Relaxed structures: R-3m RbNdO2(0001) on Fm-3m SrSe(100)

10 cells of RbNdO2(0001) on 6 of SrSe(100), with [1-540] along [01-3]; the film is strained by +3.2% and −0.7% in the plane and −0.9% along its normal. The learned potential PET-MAD placed the film on the substrate, for up to three pairs of terminations. DFT then relaxed up to 6 Å on each side of the interface, with the rest of the substrate held and the rest of the film rigid, and the same atoms of each slab alone.

The interface (30 Nd, 60 O, 30 Rb, 36 Se and 36 Sr atoms), relaxed in r2SCAN+rVV10:
192
Lattice="4.4203 8.8405 0 -8.8405 8.8405 0 0 0 51.84" pbc="T T F"
Se 0.001 0.004 6.805
Se -4.42 4.425 6.805
Se 0.001 4.424 6.805
Se -4.42 8.845 6.805
Se 0.001 8.845 6.805
Se -4.42 13.265 6.805
Sr -2.209 2.214 6.886
Sr -6.629 6.634 6.886
Sr -2.209 6.634 6.886
Sr 2.212 6.634 6.886
Sr -6.629 11.054 6.886
Sr -2.209 11.054 6.886
Se -2.21 2.214 9.949
Sr -4.415 4.425 9.924
Sr 0.005 4.425 9.924
Se -6.63 6.634 9.949
Se -2.21 6.634 9.949
Se 2.211 6.634 9.949
Sr -8.835 8.845 9.924
Sr -4.415 8.845 9.924
Sr 0.005 8.845 9.924
Se -6.63 11.054 9.949
Se -2.21 11.054 9.949
Sr -4.415 13.266 9.924
Se 0 0 13.06
Sr -2.21 2.21 13.06
Se -4.42 4.42 13.06
Se 0 4.42 13.06
Sr -6.63 6.63 13.06
Sr -2.21 6.63 13.06
Sr 2.21 6.63 13.06
Se -4.42 8.84 13.06
Se 0 8.841 13.06
Sr -6.63 11.051 13.06
Sr -2.21 11.051 13.06
Se -4.42 13.261 13.06
Sr 0 0 16.185
Se -2.21 2.21 16.185
Sr -4.42 4.42 16.185
Sr 0 4.42 16.185
Se -6.63 6.63 16.185
Se -2.21 6.63 16.185
Se 2.21 6.63 16.185
Sr -4.42 8.84 16.185
Sr 0 8.841 16.185
Se -6.63 11.051 16.185
Se -2.21 11.051 16.185
Sr -4.42 13.261 16.185
Se -4.423 4.422 19.281
Se -0.002 4.412 19.316
Sr -6.637 6.639 19.337
Sr -2.212 6.628 19.305
Sr 2.213 6.62 19.342
Se -4.422 8.846 19.309
Se -0.001 8.835 19.284
Se 4.418 8.837 19.342
Sr 2.212 11.04 19.32
Sr -2.215 11.057 19.315
Se -4.421 13.263 19.339
Sr -6.633 11.05 19.351
Sr -4.405 4.427 22.31
Sr -0.028 8.828 22.319
Sr -0.048 4.403 22.389
Se -2.216 6.627 22.418
Sr -4.378 8.856 22.374
Se -2.182 11.067 22.442
Sr -4.395 13.267 22.445
Se 2.182 6.607 22.498
Se -6.604 6.652 22.489
Sr 4.396 8.833 22.451
Se 2.174 11.029 22.452
Se -6.63 11.051 22.517
Rb 1.822 4.042 26.076
Rb -5.32 5.846 26.074
Rb 0.957 7.563 26.073
Rb -6.193 9.37 26.079
Rb 0.031 11.121 26.061
O 0.268 5.515 27.768
O -6.818 7.29 27.784
O -0.617 9.059 27.764
O -7.697 10.82 27.779
O -1.51 12.598 27.773
O -2.579 2.801 27.939
O -3.47 6.34 27.936
O 2.732 8.104 27.939
O -4.355 9.874 27.928
O -5.229 13.409 27.93
Nd -0.478 3.42 28.905
Nd -1.361 6.957 28.893
Nd -8.433 8.723 28.919
Nd -2.243 10.493 28.896
Nd -3.127 14.027 28.914
Nd -3.979 4.317 29.112
Nd 2.209 6.08 29.125
Nd -4.86 7.852 29.119
Nd 1.323 9.62 29.116
Nd -5.745 11.384 29.125
O -1.871 4.931 30.144
O -2.753 8.466 30.142
O -3.641 11.996 30.149
O -0.99 1.392 30.155
O 1.556 4.011 30.233
O -5.52 5.779 30.235
O 0.668 7.545 30.227
O -6.401 9.317 30.239
O -0.219 11.082 30.228
O -4.527 15.531 30.158
Rb -2.535 2.854 32.247
Rb 0.117 5.507 32.247
Rb -3.419 6.391 32.247
Rb -6.955 7.275 32.247
Rb 2.77 8.159 32.247
Rb -0.767 9.043 32.247
Rb -4.303 9.927 32.247
Rb -7.839 10.811 32.247
Rb -1.651 12.579 32.247
Rb -5.187 13.463 32.247
O -0.465 3.437 34.308
O -4.001 4.321 34.308
O 2.187 6.089 34.308
O -1.349 6.973 34.308
O -4.885 7.857 34.308
O -8.421 8.741 34.308
O 1.303 9.625 34.308
O -2.233 10.509 34.308
O -5.769 11.393 34.308
O -3.117 14.045 34.308
Nd -1.061 1.381 35.479
Nd 1.591 4.033 35.479
Nd -1.945 4.917 35.479
Nd -5.481 5.801 35.479
Nd 0.707 7.569 35.479
Nd -2.829 8.453 35.479
Nd -6.365 9.337 35.479
Nd -0.177 11.105 35.479
Nd -3.713 11.989 35.479
Nd -4.597 15.526 35.479
O -2.541 2.861 36.65
O 0.111 5.513 36.65
O -3.425 6.397 36.65
O -6.961 7.281 36.65
O 2.763 8.165 36.65
O -0.773 9.049 36.65
O -4.309 9.933 36.65
O -7.845 10.817 36.65
O -1.657 12.585 36.65
O -5.193 13.47 36.65
Rb -0.472 3.444 38.711
Rb -4.008 4.328 38.711
Rb 2.18 6.096 38.711
Rb -1.356 6.98 38.711
Rb -4.892 7.864 38.711
Rb -8.428 8.748 38.711
Rb 1.296 9.632 38.711
Rb -2.24 10.516 38.711
Rb -5.776 11.4 38.711
Rb -3.124 14.052 38.711
O 1.621 4.061 40.684
O -5.451 5.829 40.684
O 0.737 7.597 40.684
O -6.335 9.366 40.684
O -0.147 11.134 40.684
O -1.149 1.373 40.768
O -2.033 4.909 40.768
O -2.917 8.446 40.768
O -3.801 11.982 40.768
O -4.686 15.518 40.768
Nd 0.961 1.986 41.84
Nd 0.077 5.522 41.84
Nd -6.995 7.29 41.84
Nd -0.807 9.058 41.84
Nd -1.691 12.594 41.84
Nd -2.555 2.876 42.091
Nd -3.439 6.412 42.091
Nd 2.75 8.18 42.091
Nd -4.323 9.948 42.091
Nd -5.207 13.485 42.091
O -0.444 3.496 43.035
O -1.328 7.032 43.035
O -8.4 8.8 43.035
O -2.212 10.568 43.035
O -3.096 14.104 43.035
O -4.165 4.315 43.22
O 2.023 6.083 43.22
O -5.049 7.851 43.22
O 1.139 9.619 43.22
O -5.933 11.387 43.22
Rb 1.334 3.999 45.003
Rb -5.739 5.767 45.003
Rb 0.45 7.535 45.003
Rb -6.623 9.303 45.003
Rb -0.434 11.071 45.003

The strained slab of R-3m RbNdO2(0001) alone (30 Nd, 60 O and 30 Rb atoms), relaxed in r2SCAN+rVV10:
120
Lattice="4.4203 8.8405 0 -8.8405 8.8405 0 0 0 33.6" pbc="T T F"
Rb 1.777 4.06 7.405
Rb -5.295 5.828 7.405
Rb 0.893 7.596 7.405
Rb -6.179 9.364 7.405
Rb 0.009 11.133 7.405
O 0.246 5.53 9.088
O -6.827 7.298 9.088
O -0.638 9.066 9.088
O -7.711 10.835 9.088
O -1.522 12.603 9.088
O -2.601 2.808 9.255
O -3.485 6.344 9.255
O 2.704 8.112 9.255
O -4.369 9.88 9.255
O -5.253 13.417 9.255
Nd -0.494 3.424 10.229
Nd -1.378 6.961 10.229
Nd -8.451 8.729 10.229
Nd -2.262 10.497 10.229
Nd -3.146 14.033 10.229
Nd -3.997 4.322 10.443
Nd 2.191 6.09 10.444
Nd -4.881 7.858 10.444
Nd 1.307 9.626 10.443
Nd -5.765 11.394 10.443
O -1.005 1.399 11.469
O -1.889 4.935 11.469
O -2.773 8.471 11.469
O -3.657 12.007 11.469
O -4.542 15.543 11.469
O 1.531 4.017 11.552
O -5.541 5.785 11.552
O 0.647 7.553 11.552
O -6.425 9.321 11.552
O -0.237 11.089 11.552
Rb 0.981 1.976 13.57
Rb -2.555 2.86 13.57
Rb 0.097 5.513 13.57
Rb -3.439 6.397 13.57
Rb -6.975 7.281 13.57
Rb 2.749 8.165 13.57
Rb -0.787 9.049 13.57
Rb -4.323 9.933 13.57
Rb -1.671 12.585 13.57
Rb -5.207 13.469 13.57
O -0.485 3.443 15.63
O -4.021 4.327 15.63
O 2.167 6.095 15.63
O -1.369 6.979 15.63
O -4.905 7.863 15.63
O -8.442 8.747 15.63
O 1.283 9.631 15.63
O -2.253 10.515 15.63
O -5.789 11.399 15.63
O -3.137 14.051 15.63
Nd -1.081 1.387 16.802
Nd 1.571 4.039 16.802
Nd -1.965 4.923 16.802
Nd -5.502 5.807 16.802
Nd 0.687 7.575 16.802
Nd -2.849 8.459 16.802
Nd -6.386 9.344 16.802
Nd -0.197 11.112 16.802
Nd -3.733 11.996 16.802
Nd -4.618 15.532 16.802
O 0.975 1.983 17.973
O -2.561 2.867 17.973
O 0.091 5.519 17.973
O -3.445 6.403 17.973
O -6.982 7.287 17.973
O 2.743 8.171 17.973
O -0.793 9.055 17.973
O -4.329 9.939 17.973
O -1.677 12.592 17.973
O -5.213 13.476 17.973
Rb -0.492 3.45 20.034
Rb -4.028 4.334 20.034
Rb 2.16 6.102 20.034
Rb -1.376 6.986 20.034
Rb -4.912 7.87 20.034
Rb -8.449 8.754 20.034
Rb 1.276 9.638 20.034
Rb -2.26 10.522 20.034
Rb -5.797 11.406 20.034
Rb -3.144 14.058 20.034
O 1.601 4.067 22.006
O -5.471 5.835 22.006
O 0.717 7.604 22.006
O -6.355 9.372 22.006
O -0.167 11.14 22.006
O -1.169 1.379 22.09
O -2.054 4.915 22.09
O -2.938 8.452 22.09
O -3.822 11.988 22.09
O -4.706 15.524 22.09
Nd 0.941 1.992 23.162
Nd 0.057 5.528 23.162
Nd -7.016 7.296 23.162
Nd -0.827 9.064 23.162
Nd -1.711 12.601 23.162
Nd -2.575 2.882 23.413
Nd -3.459 6.418 23.413
Nd 2.73 8.186 23.413
Nd -4.343 9.954 23.413
Nd -5.227 13.491 23.413
O -0.464 3.502 24.357
O -1.348 7.038 24.357
O -8.421 8.806 24.357
O -2.232 10.574 24.357
O -3.116 14.111 24.357
O -4.186 4.321 24.542
O 2.003 6.089 24.542
O -5.07 7.857 24.542
O 1.119 9.625 24.542
O -5.954 11.393 24.542
Rb 1.314 4.005 26.325
Rb -5.759 5.773 26.325
Rb 0.43 7.541 26.325
Rb -6.643 9.309 26.325
Rb -0.454 11.077 26.325
